Relaxed structures from a DFT study of these cases:
- a Si dangling bond (backed by three Si, a model of the Pb1 centre) with added O near the interface of Si4O5N2 on Si(001)
- a Si dangling bond (backed by three Si, a model of the Pb1 centre) near the interface of Si4O5N2 on Si(001)

They can include metastable forms and reference structures, such as a clean host or a free molecule. Learned potentials proposed many of the starting structures, and made any amorphous part.

A periodic cell (H5N22O55Si154, charge +1), relaxed in r2SCAN:
236
Lattice="11.5491 0 0 0 11.5491 0 -0.5436 -0.5228 28.8671" pbc="T T T"
O 0.347 7.641 0.017
O 0.574 0.08 0.078
Si 9.372 3.787 0.186
Si 10.497 0.085 0.329
O 3.353 11.396 0.288
Si 4.14 7.534 0.426
O 4.822 6.056 0.476
Si 4.982 11.293 0.611
Si 2.105 3.61 0.673
Si 5.065 3.299 0.798
Si 1.767 7.558 0.912
O 9.824 5.133 0.967
Si 1.901 11.465 1.056
Si 8.673 7.983 1.556
Si 9.617 1.888 1.704
Si 10.127 9.685 1.673
O 4.831 8.046 1.819
Si 5.314 5.315 1.912
Si 5.48 1.491 2.117
Si 1.721 5.552 2.098
Si 5.304 9.578 2.223
Si 1.867 1.876 2.258
Si 1.752 9.478 2.273
Si 9.421 5.916 2.366
Si 7.615 1.669 3.155
Si 7.32 5.506 3.32
Si 7.398 9.285 3.259
Si 11.355 1.938 3.376
Si 3.611 5.615 3.511
Si 3.714 1.748 3.647
Si 11.404 5.685 3.564
Si 11.382 9.557 3.596
Si 3.563 9.603 3.755
Si 7.602 11.316 4.6
Si 7.469 3.57 4.673
Si 11.355 0.012 4.799
Si 7.399 7.426 4.755
Si 3.673 3.718 4.904
Si 11.329 3.748 4.873
Si 3.629 7.544 4.889
Si 11.345 7.593 4.907
Si 3.602 -0.073 5.061
Si 9.358 3.683 6.145
Si 9.35 7.516 6.149
Si 5.682 11.351 6.118
Si 9.418 11.391 6.119
Si 5.626 3.642 6.184
Si 1.717 3.701 6.23
Si 5.559 7.506 6.221
Si 1.645 -0.077 6.282
Si 1.717 7.574 6.259
Si 5.622 1.707 7.524
Si 9.391 1.753 7.521
Si 9.386 5.604 7.539
Si 5.606 9.462 7.535
Si 9.405 9.467 7.503
Si 1.697 1.81 7.626
Si 1.712 5.628 7.594
Si 5.609 5.571 7.563
Si 1.694 9.513 7.573
Si 3.679 1.726 8.893
Si 7.5 1.734 8.922
Si 11.311 1.756 8.931
Si 3.667 5.601 8.927
Si 7.503 5.616 8.947
Si 11.319 5.61 8.931
Si 3.646 9.5 8.877
Si 7.511 9.482 8.91
Si 11.322 9.476 8.905
Si 3.649 7.582 10.244
Si 3.649 -0.173 10.29
Si 7.499 -0.171 10.319
Si 11.343 -0.171 10.31
Si 3.672 3.641 10.257
Si 7.497 3.659 10.261
Si 11.334 3.666 10.287
Si 7.512 7.57 10.276
Si 11.35 7.571 10.269
Si 1.746 3.619 11.622
Si 9.405 3.624 11.618
Si 5.582 3.667 11.626
Si 1.732 7.54 11.643
Si 5.567 7.646 11.607
Si 9.441 7.591 11.629
Si 1.742 -0.187 11.681
Si 5.55 -0.17 11.67
Si 9.43 -0.168 11.685
Si 9.458 5.597 12.842
Si 5.526 5.678 12.843
Si 1.741 5.56 12.947
Si 5.554 1.746 13.021
Si 1.73 1.731 13.065
Si 9.422 1.744 13.062
Si 1.789 9.441 13.073
Si 5.603 9.506 13.111
Si 9.431 9.477 13.076
Si 7.497 5.761 14.05
Si -0.229 5.418 14.241
Si 3.683 5.648 14.301
Si -0.202 1.686 14.444
Si 7.465 1.709 14.393
Si 3.668 1.79 14.439
Si -0.165 9.397 14.396
Si 3.701 9.438 14.525
Si 7.542 9.604 14.52
Si 7.319 3.845 15.296
Si -0.138 7.34 15.529
Si 7.515 7.53 15.605
Si 3.61 3.787 15.747
Si -0.188 -0.264 15.811
Si 3.741 -0.125 15.819
Si -0.275 3.596 15.832
Si 3.729 7.448 15.868
Si 7.614 -0.037 16.061
Si 9.061 3.843 16.757
Si 5.619 4.426 16.817
Si 9.474 7.063 16.788
Si 1.681 6.849 16.918
Si 1.751 0.17 17.013
H 1.727 1.669 17.003
Si 5.771 6.78 16.974
Si 1.697 4.35 17.055
Si 5.582 -0.076 17.33
N 9.268 5.409 17.432
Si 9.675 -0.068 17.476
O 8.305 2.732 17.778
O 1.385 7.795 18.232
O 5.369 10.084 18.242
N 5.656 1.317 18.435
O 6.045 3.925 18.358
N 9.748 7.618 18.426
O 10.253 1.087 18.522
O 1.976 3.7 18.543
O 6.264 6.961 18.537
O 9.435 10.218 18.468
Si 6.908 2.569 18.614
Si 9.676 5.992 18.968
Si 1.856 -0.066 19.343
Si 9.367 8.922 19.435
O 11.105 5.426 19.481
N 3.566 -0.126 19.634
O 3.419 8.641 19.593
Si 4.434 9.914 19.589
Si 1.807 8.348 19.683
Si 4.548 1.301 19.799
N 1.054 1.474 19.939
Si 7.117 7.049 19.918
Si 10.877 1.309 20.024
Si 1.927 3.028 20.023
N 1.176 9.971 19.993
O 7.421 2.281 20.113
N 7.79 8.644 20.056
N 8.466 5.915 20.157
N 3.495 2.522 20.558
O 1.338 7.088 20.692
O 10.14 2.503 20.847
Si 0.43 5.68 20.829
O 10.372 9.018 20.758
O 7.563 -0.334 20.869
O 10.623 -0.01 20.92
O 5.412 9.681 20.861
O 1.328 4.286 20.966
H 6.139 6.82 20.984
Si 7.018 9.713 21.131
Si -0.084 10.178 21.143
Si 7.063 1.166 21.259
N 5.377 1.155 21.354
Si 9.012 5.635 21.755
H 2.894 0.559 22.096
Si 3.89 1.633 22.069
N 10.741 5.848 22.06
Si 9.278 2.675 22.234
O 8.628 4.15 22.256
O 8.035 1.645 22.464
O 0.648 10.327 22.594
O 8.152 6.669 22.656
O 7.34 9.237 22.666
Si 7.3 7.796 23.415
O 10.268 2.497 23.488
O 5.716 7.387 23.469
O 3.978 2.08 23.637
H 1.628 5.525 23.649
Si 10.945 6.266 23.724
O 10.704 7.883 23.862
Si 1.104 10.863 24.075
N 0.887 5.662 24.326
O 2.591 -0.073 24.358
O 3.261 8.007 24.414
O 0.111 0.51 24.473
H 7.305 4.401 24.665
O 9.753 5.671 24.687
Si 10.64 1.692 24.826
Si 4.773 7.523 24.771
Si 3.622 1.071 24.897
N 7.9 7.794 25.045
N 0.922 9.459 25.039
Si 10.901 8.82 25.172
O 9.827 10.01 25.327
O 4.963 0.325 25.42
O 9.321 1.029 25.513
N 7.268 5.019 25.466
O 4.708 6.08 25.532
Si 8.505 6.198 25.59
Si 2.209 8.499 25.578
O -0.179 2.739 25.82
N 5.421 8.696 25.849
Si 1.358 5.609 25.978
N 7.328 10.644 26.006
Si 8.964 -0.421 26.13
O 3.076 1.988 26.116
Si 7.1 8.925 26.086
O 2.484 4.514 26.359
Si 5.826 5.225 26.359
O 1.86 7.114 26.391
O 10.882 7.909 26.492
Si 5.975 -0.02 26.649
O 2.967 9.486 26.603
N 5.097 3.745 26.856
N -0.019 5.238 26.948
Si 3.395 3.336 26.989
Si -0.426 3.575 27.175
Si 4.446 9.187 27.154
O 6.517 1.353 27.323
N 8.984 6.346 27.291
Si 10.669 6.636 27.47
O 9.613 3.258 27.643
O 6.367 6.135 27.623
O 7.463 8.54 27.632
O 9.321 -0.413 27.72
N 5.136 10.592 27.878
Si 6.012 2.766 27.963
Si 7.642 7 28.155
O 4.272 7.963 28.189
O 0.444 2.935 28.379
O 7.3 3.497 28.599
N 3.062 2.994 28.682

A periodic cell (H5N22O55Si154, charge +1), relaxed in r2SCAN:
236
Lattice="11.5491 0 0 0 11.5491 0 -0.5436 -0.5228 28.8671" pbc="T T T"
O 0.415 11.381 0.219
O 3.279 11.346 0.273
Si 10.327 11.43 0.437
Si 9.34 3.707 0.5
O 4.835 6.062 0.491
Si 4.16 7.545 0.489
Si 2.216 3.513 0.589
Si 4.915 11.269 0.589
Si 5.216 3.317 0.783
Si 1.754 7.526 0.929
Si 1.831 11.355 1.079
Si 8.817 6.883 1.253
O 9.625 8.24 1.452
Si 9.583 1.738 1.782
O 4.991 8.068 1.811
Si 5.341 5.333 1.916
Si 1.755 5.47 2.019
Si 9.568 9.783 2.037
Si 5.475 1.487 2.097
Si 1.835 1.825 2.201
Si 5.358 9.633 2.227
Si 1.72 9.421 2.332
Si 9.433 5.11 2.374
Si 7.566 1.751 3.216
Si 7.302 5.689 3.306
Si 7.494 9.7 3.299
Si 11.359 1.918 3.396
Si 3.612 5.611 3.497
Si 11.437 5.585 3.491
Si 3.688 1.759 3.603
Si 11.327 9.613 3.587
Si 3.582 9.606 3.731
Si 7.453 3.695 4.673
Si 7.477 7.672 4.654
Si 7.506 -0.036 4.776
Si 11.347 0.019 4.845
Si 11.313 7.585 4.797
Si 3.664 3.72 4.889
Si 11.362 3.728 4.896
Si 3.645 7.559 4.864
Si 3.576 -0.053 5.036
Si 9.364 3.743 6.14
Si 5.607 7.594 6.145
Si 9.37 7.574 6.117
Si 5.601 -0.087 6.199
Si 9.408 -0.069 6.168
Si 5.611 3.717 6.186
Si 1.692 7.574 6.184
Si 1.644 -0.042 6.294
Si 1.735 3.712 6.252
Si 5.624 5.669 7.527
Si 9.384 5.668 7.523
Si 1.679 9.518 7.533
Si 5.593 9.515 7.527
Si 9.41 9.519 7.494
Si 5.592 1.806 7.572
Si 9.389 1.829 7.552
Si 1.713 5.668 7.574
Si 1.706 1.835 7.651
Si 3.666 1.798 8.934
Si 7.492 1.796 8.939
Si 11.314 1.82 8.946
Si 3.675 5.673 8.902
Si 7.503 5.667 8.935
Si 11.32 5.664 8.916
Si 3.627 9.528 8.858
Si 7.508 9.524 8.896
Si 11.324 9.521 8.894
Si 3.642 7.63 10.245
Si 3.644 -0.138 10.277
Si 7.496 -0.128 10.312
Si 11.343 -0.125 10.302
Si 3.667 3.724 10.263
Si 7.491 3.72 10.27
Si 11.338 3.73 10.291
Si 7.508 7.617 10.269
Si 11.349 7.619 10.262
Si 1.746 3.689 11.629
Si 5.577 3.723 11.633
Si 9.406 3.677 11.618
Si 1.727 7.588 11.642
Si 9.438 7.635 11.621
Si 5.564 7.691 11.603
Si 1.741 -0.141 11.675
Si 5.545 -0.134 11.662
Si 9.429 -0.126 11.677
Si 9.457 5.647 12.843
Si 5.522 5.731 12.849
Si 5.547 1.787 13.013
Si 1.736 5.617 12.958
Si 1.732 1.781 13.055
Si 9.422 1.788 13.053
Si 1.787 9.488 13.069
Si 5.6 9.548 13.109
Si 9.43 9.519 13.069
Si 7.496 5.807 14.051
Si -0.232 5.466 14.246
Si 3.679 5.698 14.307
Si -0.2 1.729 14.436
Si 7.462 1.748 14.382
Si 3.663 1.83 14.438
Si -0.167 9.439 14.391
Si 3.698 9.477 14.523
Si 7.541 9.643 14.514
Si 7.315 3.884 15.286
Si -0.139 7.387 15.532
Si 7.513 7.573 15.606
Si 3.607 3.829 15.742
Si -0.19 -0.223 15.804
Si 3.734 -0.089 15.819
Si -0.274 3.636 15.828
Si 3.727 7.492 15.877
Si 7.613 0 16.052
Si 9.059 3.879 16.744
Si 5.617 4.461 16.812
Si 9.473 7.103 16.784
Si 1.677 6.897 16.927
Si 1.744 0.187 17.022
H 1.722 1.685 17.029
Si 5.772 6.815 16.973
Si 1.697 4.388 17.055
Si 5.581 -0.047 17.321
N 9.27 5.445 17.418
Si 9.673 -0.033 17.47
O 8.302 2.769 17.767
O 1.376 7.854 18.236
O 5.378 10.114 18.24
N 5.654 1.348 18.423
O 6.042 3.956 18.353
N 9.757 7.646 18.425
O 10.25 1.132 18.506
O 1.984 3.715 18.533
O 6.275 6.979 18.536
O 9.444 10.248 18.463
Si 6.906 2.6 18.602
Si 9.692 6.016 18.953
Si 1.855 -0.048 19.358
O 11.131 5.449 19.446
Si 9.373 8.951 19.431
N 3.57 -0.103 19.627
O 3.424 8.67 19.591
Si 4.444 9.939 19.586
Si 1.812 8.382 19.694
Si 4.549 1.324 19.786
N 1.054 1.496 19.94
Si 7.135 7.06 19.912
Si 10.874 1.343 20.009
Si 1.935 3.045 20.014
N 7.798 8.659 20.05
N 1.188 9.999 20.049
O 7.424 2.3 20.099
N 8.487 5.921 20.146
N 3.499 2.538 20.555
O 1.358 7.104 20.684
Si 0.452 5.696 20.798
O 10.369 9.046 20.762
O 7.569 -0.317 20.854
O 10.593 0.015 20.878
O 10.149 2.527 20.86
O 5.422 9.698 20.859
O 1.346 4.305 20.952
H 6.161 6.821 20.979
Si 7.029 9.729 21.125
Si 7.06 1.181 21.239
Si -0.108 10.221 21.16
N 5.379 1.165 21.338
Si 9.037 5.641 21.742
N 10.77 5.848 22.024
H 2.895 0.564 22.084
Si 3.894 1.634 22.061
Si 9.278 2.67 22.244
O 8.658 4.161 22.275
O 8.012 1.666 22.453
O 8.18 6.684 22.636
O 0.537 10.44 22.644
O 7.377 9.256 22.66
O 5.727 7.426 23.407
Si 7.316 7.806 23.393
O 10.23 2.406 23.515
O 3.997 2.056 23.637
H 1.677 5.463 23.601
Si 11.004 6.232 23.686
O 10.741 7.843 23.853
Si 1.043 10.909 24.132
O 2.552 -0.063 24.336
N 0.943 5.608 24.284
O 3.262 7.995 24.351
H 7.396 4.322 24.461
O 9.804 5.61 24.608
O 0.09 0.544 24.681
Si 4.762 7.467 24.699
Si 3.62 1.038 24.886
Si 10.487 1.646 24.908
N 7.894 7.724 25.034
N 0.909 9.452 25.025
Si 10.903 8.787 25.162
N 7.301 4.918 25.273
O 4.704 5.945 25.304
O 9.806 9.95 25.343
O 4.951 0.266 25.407
O 9.171 0.914 25.52
Si 8.53 6.108 25.473
Si 2.213 8.488 25.519
Si 1.428 5.574 25.939
N 5.398 8.564 25.865
O 10.917 2.768 25.975
O 3.054 1.941 26.104
Si 5.821 5.077 26.117
Si 7.071 8.789 26.132
N 7.283 10.502 26.058
Si 8.907 11.013 26.183
O 2.562 4.489 26.338
O 1.892 7.096 26.328
O 10.885 7.875 26.479
O 2.968 9.473 26.545
Si 5.946 -0.105 26.647
N 5.155 3.622 26.743
N 0.064 5.22 26.918
Si 3.444 3.277 26.962
Si 4.415 9.124 27.138
N 9.014 6.218 27.172
O 6.524 1.255 27.317
Si -0.369 3.61 27.307
O 6.307 5.987 27.386
Si 10.703 6.585 27.424
O 7.43 8.334 27.68
O 9.256 11.026 27.775
Si 6.117 2.723 27.895
N 5.09 10.532 27.867
Si 7.591 6.736 27.987
O 0.765 2.805 28.12
O 4.214 7.919 28.176
O 7.5 3.406 28.405
O 9.985 3.652 28.389
N 3.216 2.965 28.676
O -0.168 7.045 28.842

A periodic cell (H5N22O55Si154, charge -1), relaxed in r2SCAN:
236
Lattice="11.5491 0 0 0 11.5491 0 -0.5436 -0.5228 28.8671" pbc="T T T"
O 0.5 0.007 0.149
O 3.321 11.37 0.287
Si 10.415 0.103 0.435
Si 9.318 3.935 0.544
O 4.907 6.054 0.509
Si 4.178 7.511 0.473
Si 2.203 3.55 0.633
Si 4.952 11.26 0.626
Si 5.197 3.32 0.82
Si 1.799 7.517 0.929
O 9.74 8.583 0.969
Si 1.866 11.405 1.075
Si 8.473 7.577 1.45
Si 9.575 1.914 1.778
O 4.884 8.058 1.839
Si 9.705 9.931 1.911
Si 5.378 5.326 1.962
Si 5.498 1.478 2.116
Si 1.739 5.489 2.071
Si 1.851 1.846 2.242
Si 9.342 5.578 2.179
Si 5.396 9.584 2.238
Si 1.756 9.439 2.308
Si 7.594 9.382 3.118
Si 7.596 1.668 3.234
Si 11.348 1.921 3.402
Si 7.34 5.553 3.38
Si 11.329 5.609 3.43
Si 3.618 5.599 3.51
Si 11.356 9.582 3.546
Si 3.71 1.747 3.627
Si 3.608 9.604 3.725
Si 7.433 3.594 4.701
Si 7.427 7.554 4.705
Si 7.529 11.309 4.664
Si 11.338 -0.013 4.817
Si 11.299 7.568 4.79
Si 3.667 3.71 4.907
Si 11.32 3.753 4.86
Si 3.642 7.551 4.875
Si 3.593 -0.075 5.051
Si 9.348 3.697 6.145
Si 9.346 7.533 6.122
Si 9.384 11.429 6.128
Si 1.703 3.713 6.223
Si 5.605 3.66 6.214
Si 5.587 7.546 6.193
Si 1.676 7.561 6.178
Si 5.649 11.407 6.163
Si 1.635 -0.062 6.275
Si 9.389 1.773 7.531
Si 9.383 5.629 7.522
Si 1.67 9.502 7.528
Si 5.58 9.488 7.533
Si 9.403 9.486 7.483
Si 5.582 1.738 7.567
Si 1.688 1.823 7.626
Si 5.601 5.616 7.55
Si 1.705 5.65 7.571
Si 3.65 1.761 8.919
Si 7.49 1.759 8.927
Si 11.305 1.783 8.938
Si 3.658 5.63 8.915
Si 7.498 5.636 8.935
Si 11.314 5.629 8.917
Si 3.616 9.506 8.859
Si 7.503 9.497 8.891
Si 11.314 9.494 8.889
Si 3.631 7.602 10.242
Si 3.625 -0.163 10.28
Si 7.491 -0.157 10.309
Si 11.338 -0.155 10.301
Si 3.652 3.679 10.265
Si 7.488 3.684 10.261
Si 11.334 3.694 10.288
Si 7.502 7.59 10.266
Si 11.343 7.591 10.258
Si 9.4 3.648 11.615
Si 1.736 3.652 11.633
Si 5.571 3.692 11.626
Si 1.718 7.56 11.642
Si 9.433 7.609 11.619
Si 5.556 7.665 11.599
Si 1.73 -0.169 11.681
Si 5.536 -0.157 11.656
Si 9.423 -0.152 11.677
Si 9.452 5.619 12.841
Si 5.516 5.703 12.843
Si 5.541 1.762 13.012
Si 1.729 5.587 12.956
Si 1.722 1.752 13.063
Si 9.416 1.762 13.054
Si 1.779 9.459 13.073
Si 5.592 9.525 13.105
Si 9.425 9.495 13.07
Si 7.49 5.781 14.048
Si -0.238 5.442 14.248
Si 3.675 5.672 14.305
Si -0.208 1.706 14.443
Si 7.456 1.727 14.384
Si 3.658 1.807 14.438
Si -0.174 9.414 14.395
Si 3.693 9.454 14.524
Si 7.534 9.621 14.513
Si 7.313 3.863 15.291
Si -0.144 7.363 15.536
Si 7.511 7.55 15.605
Si 3.602 3.807 15.745
Si -0.196 -0.246 15.81
Si 3.73 -0.11 15.821
Si -0.28 3.614 15.833
Si 3.723 7.469 15.876
Si 7.607 -0.02 16.056
Si 9.055 3.862 16.751
Si 5.612 4.443 16.812
Si 9.47 7.084 16.789
Si 1.675 6.875 16.929
Si 1.741 0.17 17.024
H 1.718 1.669 17.034
Si 5.77 6.796 16.974
Si 1.692 4.367 17.059
Si 5.576 -0.061 17.324
N 9.267 5.428 17.429
Si 9.67 -0.051 17.474
O 8.297 2.753 17.777
O 1.379 7.831 18.242
O 5.37 10.1 18.244
N 5.647 1.332 18.433
O 6.035 3.941 18.358
N 9.756 7.632 18.431
O 10.246 1.113 18.516
O 1.98 3.702 18.543
O 6.275 6.965 18.537
O 9.445 10.233 18.472
Si 6.899 2.586 18.608
Si 9.686 6.003 18.963
Si 1.851 -0.061 19.359
Si 9.373 8.936 19.438
O 11.123 5.439 19.466
N 3.564 -0.116 19.636
O 3.42 8.657 19.599
Si 4.439 9.928 19.592
Si 1.808 8.366 19.698
Si 4.544 1.312 19.799
N 1.05 1.483 19.945
Si 7.131 7.051 19.917
Si 10.87 1.326 20.018
Si 1.928 3.034 20.025
N 1.182 9.984 20.043
O 7.414 2.295 20.106
N 7.794 8.652 20.05
N 8.481 5.914 20.153
N 3.493 2.526 20.566
O 1.355 7.093 20.693
Si 0.439 5.688 20.823
O 10.371 9.034 20.768
O 7.563 -0.321 20.851
O 10.597 0 20.893
O 10.142 2.515 20.857
O 5.42 9.691 20.86
O 1.334 4.293 20.961
H 6.149 6.817 20.976
Si 7.028 9.723 21.13
Si 7.059 1.175 21.248
Si -0.101 10.205 21.172
N 5.377 1.158 21.348
Si 9.03 5.646 21.757
N 10.76 5.862 22.045
H 2.899 0.55 22.094
Si 3.892 1.626 22.079
Si 9.28 2.673 22.249
O 8.652 4.158 22.265
O 8.019 1.659 22.455
O 8.157 6.692 22.619
O 0.572 10.419 22.64
O 7.374 9.257 22.658
O 5.716 7.439 23.409
Si 7.308 7.809 23.407
O 10.245 2.433 23.508
O 3.992 2.06 23.645
H 1.695 5.638 23.635
Si 10.982 6.261 23.719
O 10.729 7.876 23.865
Si 1.059 10.903 24.139
N 0.93 5.646 24.301
O 2.561 -0.052 24.353
O 3.256 8.01 24.362
H 7.389 4.351 24.498
O 0.093 0.547 24.63
O 9.774 5.64 24.621
Si 4.763 7.491 24.717
Si 3.621 1.057 24.917
Si 10.516 1.665 24.901
N 7.897 7.752 25.025
N 0.915 9.46 25.043
Si 10.899 8.804 25.195
N 7.291 4.95 25.305
O 4.702 5.976 25.328
O 4.954 0.294 25.43
O 9.818 9.982 25.371
O 9.19 0.949 25.494
Si 8.518 6.139 25.536
Si 2.22 8.498 25.549
N 5.401 8.612 25.848
O 11.01 2.765 25.954
Si 1.407 5.591 25.965
N 7.295 10.556 26.049
O 3.051 1.973 26.117
Si 7.08 8.834 26.117
Si 5.822 5.122 26.17
Si 8.919 11.062 26.201
O 1.901 7.106 26.347
O 2.543 4.505 26.357
O 10.893 7.882 26.495
O 2.98 9.479 26.571
Si 5.959 -0.07 26.675
N 5.141 3.663 26.778
N 0.031 5.233 26.907
Si 3.436 3.306 26.997
N 8.997 6.26 27.214
Si 4.439 9.137 27.158
O 6.521 1.301 27.33
Si -0.377 3.621 27.305
O 6.323 6.058 27.394
Si 10.68 6.601 27.464
O 7.44 8.397 27.633
O 9.288 -0.416 27.776
Si 6.104 2.763 27.939
N 5.112 10.547 27.882
Si 7.588 6.811 28.086
O 0.738 2.845 28.17
O 4.249 7.918 28.182
O 9.914 3.626 28.285
O 7.45 3.49 28.446
N 3.197 2.984 28.702
O -0.096 7.02 28.834

A periodic cell (H5N22O55Si154, net moment 1 μB), relaxed in r2SCAN:
236
Lattice="11.5491 0 0 0 11.5491 0 -0.5436 -0.5228 28.8671" pbc="T T T"
O 0.444 11.507 0.202
O 3.298 11.36 0.287
Si 10.358 0.075 0.444
Si 9.319 3.913 0.532
O 4.902 6.053 0.508
Si 4.192 7.52 0.479
Si 2.204 3.541 0.616
Si 4.934 11.266 0.607
Si 5.2 3.319 0.805
Si 1.804 7.514 0.924
O 9.808 8.515 1.023
Si 1.845 11.392 1.083
Si 8.594 7.445 1.387
Si 9.573 1.902 1.79
O 4.947 8.057 1.83
Si 9.688 9.874 1.95
Si 5.368 5.319 1.955
Si 5.483 1.48 2.107
Si 1.745 5.481 2.055
Si 1.846 1.843 2.229
Si 9.349 5.489 2.249
Si 5.389 9.603 2.228
Si 1.745 9.428 2.309
Si 7.577 1.692 3.229
Si 7.572 9.497 3.195
Si 11.353 1.918 3.404
Si 7.317 5.552 3.39
Si 11.363 5.594 3.449
Si 3.615 5.594 3.507
Si 3.7 1.748 3.621
Si 11.354 9.573 3.575
Si 3.602 9.597 3.723
Si 7.425 3.603 4.719
Si 7.454 7.562 4.684
Si 7.536 11.375 4.703
Si 11.347 -0.011 4.826
Si 11.314 7.555 4.802
Si 3.664 3.707 4.906
Si 11.328 3.739 4.874
Si 3.645 7.546 4.868
Si 3.587 -0.076 5.041
Si 9.35 3.699 6.15
Si 9.363 7.534 6.122
Si 9.404 11.431 6.147
Si 1.71 3.707 6.234
Si 5.597 3.66 6.219
Si 1.691 7.557 6.186
Si 5.597 7.555 6.171
Si 5.633 11.405 6.168
Si 1.643 -0.065 6.283
Si 9.389 1.78 7.543
Si 5.613 5.625 7.542
Si 9.383 5.63 7.527
Si 1.676 9.499 7.533
Si 5.587 9.482 7.533
Si 9.409 9.483 7.492
Si 5.588 1.741 7.57
Si 1.694 1.819 7.633
Si 1.711 5.647 7.575
Si 3.656 1.756 8.923
Si 7.491 1.758 8.935
Si 11.31 1.782 8.941
Si 3.667 5.638 8.91
Si 7.5 5.637 8.938
Si 11.318 5.632 8.918
Si 3.622 9.503 8.861
Si 7.506 9.496 8.896
Si 11.321 9.492 8.894
Si 3.637 7.602 10.245
Si 3.632 -0.166 10.283
Si 7.494 -0.159 10.314
Si 11.341 -0.156 10.304
Si 3.664 3.683 10.258
Si 7.49 3.686 10.265
Si 11.336 3.695 10.287
Si 7.505 7.589 10.27
Si 11.346 7.59 10.262
Si 9.404 3.649 11.615
Si 1.742 3.655 11.626
Si 5.575 3.693 11.629
Si 1.723 7.561 11.644
Si 9.436 7.61 11.622
Si 5.56 7.666 11.602
Si 1.735 -0.171 11.682
Si 5.54 -0.158 11.66
Si 9.427 -0.152 11.679
Si 9.455 5.62 12.841
Si 5.519 5.703 12.845
Si 5.545 1.762 13.013
Si 1.734 5.587 12.954
Si 1.727 1.754 13.058
Si 9.42 1.763 13.054
Si 1.782 9.46 13.074
Si 5.596 9.524 13.108
Si 9.427 9.495 13.071
Si 7.494 5.782 14.048
Si -0.234 5.442 14.245
Si 3.677 5.673 14.304
Si -0.204 1.707 14.439
Si 7.459 1.727 14.383
Si 3.66 1.808 14.437
Si -0.171 9.415 14.395
Si 3.695 9.455 14.525
Si 7.537 9.622 14.514
Si 7.314 3.863 15.288
Si -0.141 7.363 15.533
Si 7.512 7.551 15.603
Si 3.604 3.808 15.743
Si -0.192 -0.244 15.807
Si 3.732 -0.109 15.82
Si -0.278 3.615 15.831
Si 3.724 7.47 15.875
Si 7.61 -0.019 16.055
Si 9.057 3.862 16.748
Si 5.614 4.444 16.81
Si 9.472 7.084 16.785
Si 1.676 6.876 16.928
Si 1.743 0.172 17.023
H 1.72 1.67 17.028
Si 5.77 6.797 16.971
Si 1.694 4.37 17.057
Si 5.578 -0.06 17.323
N 9.268 5.428 17.423
Si 9.672 -0.049 17.471
O 8.299 2.753 17.772
O 1.378 7.835 18.237
O 5.372 10.101 18.24
N 5.65 1.334 18.428
O 6.038 3.943 18.354
N 9.756 7.632 18.425
O 10.248 1.116 18.509
O 1.98 3.702 18.538
O 6.273 6.967 18.533
O 9.446 10.234 18.466
Si 6.901 2.587 18.605
Si 9.687 6.004 18.958
Si 1.852 -0.059 19.358
Si 9.373 8.937 19.433
O 11.124 5.439 19.458
N 3.566 -0.114 19.631
O 3.42 8.659 19.593
Si 4.439 9.929 19.588
Si 1.809 8.369 19.695
Si 4.546 1.314 19.794
N 1.05 1.485 19.942
Si 7.131 7.053 19.913
Si 10.871 1.329 20.013
Si 1.929 3.035 20.02
N 7.795 8.653 20.046
N 1.183 9.987 20.043
O 7.416 2.297 20.103
N 8.481 5.915 20.148
N 3.494 2.528 20.56
O 1.355 7.094 20.688
O 7.564 -0.32 20.847
Si 0.442 5.689 20.812
O 10.37 9.035 20.763
O 10.594 0.002 20.886
O 10.144 2.518 20.855
O 5.42 9.692 20.857
O 1.336 4.295 20.956
H 6.151 6.819 20.974
Si 7.028 9.725 21.123
Si 7.059 1.177 21.244
Si -0.105 10.208 21.165
N 5.377 1.16 21.344
Si 9.031 5.644 21.749
N 10.761 5.861 22.035
H 2.898 0.556 22.091
Si 3.892 1.63 22.071
Si 9.279 2.671 22.243
O 8.653 4.158 22.266
O 8.018 1.659 22.453
O 8.162 6.688 22.623
O 0.56 10.426 22.638
O 7.374 9.258 22.654
O 5.717 7.436 23.404
Si 7.309 7.809 23.395
O 10.24 2.428 23.507
O 3.99 2.065 23.639
H 1.691 5.603 23.614
Si 10.987 6.26 23.703
O 10.728 7.874 23.859
Si 1.052 10.908 24.132
O 2.556 -0.051 24.347
N 0.935 5.644 24.287
O 3.256 8.011 24.356
H 7.387 4.352 24.488
O 0.089 0.547 24.644
O 9.784 5.638 24.616
Si 4.761 7.489 24.706
Si 3.616 1.058 24.902
Si 10.506 1.662 24.899
N 7.895 7.751 25.021
N 0.912 9.462 25.036
Si 10.898 8.805 25.184
N 7.294 4.949 25.299
O 4.702 5.976 25.325
O 4.949 0.294 25.42
O 9.813 9.977 25.377
O 9.182 0.945 25.503
Si 8.523 6.138 25.513
Si 2.215 8.498 25.537
N 5.398 8.606 25.846
Si 1.414 5.59 25.947
O 10.978 2.766 25.961
N 7.287 10.552 26.043
O 3.052 1.968 26.111
Si 7.075 8.834 26.106
Si 5.822 5.119 26.156
Si 8.91 11.057 26.196
O 2.548 4.505 26.348
O 1.899 7.104 26.339
O 10.893 7.885 26.488
O 2.973 9.476 26.567
Si 5.951 -0.071 26.661
N 5.144 3.661 26.769
N 0.039 5.23 26.896
Si 3.438 3.303 26.982
Si 4.432 9.136 27.147
N 9.003 6.259 27.201
O 6.519 1.294 27.326
Si -0.376 3.624 27.301
O 6.319 6.048 27.397
Si 10.694 6.599 27.444
O 7.436 8.401 27.633
O 9.257 -0.431 27.784
Si 6.107 2.758 27.923
N 5.101 10.549 27.874
Si 7.589 6.814 28.039
O 0.739 2.834 28.156
O 4.25 7.922 28.181
O 9.939 3.66 28.32
O 7.462 3.478 28.431
N 3.2 2.982 28.692
O -0.081 7.019 28.817
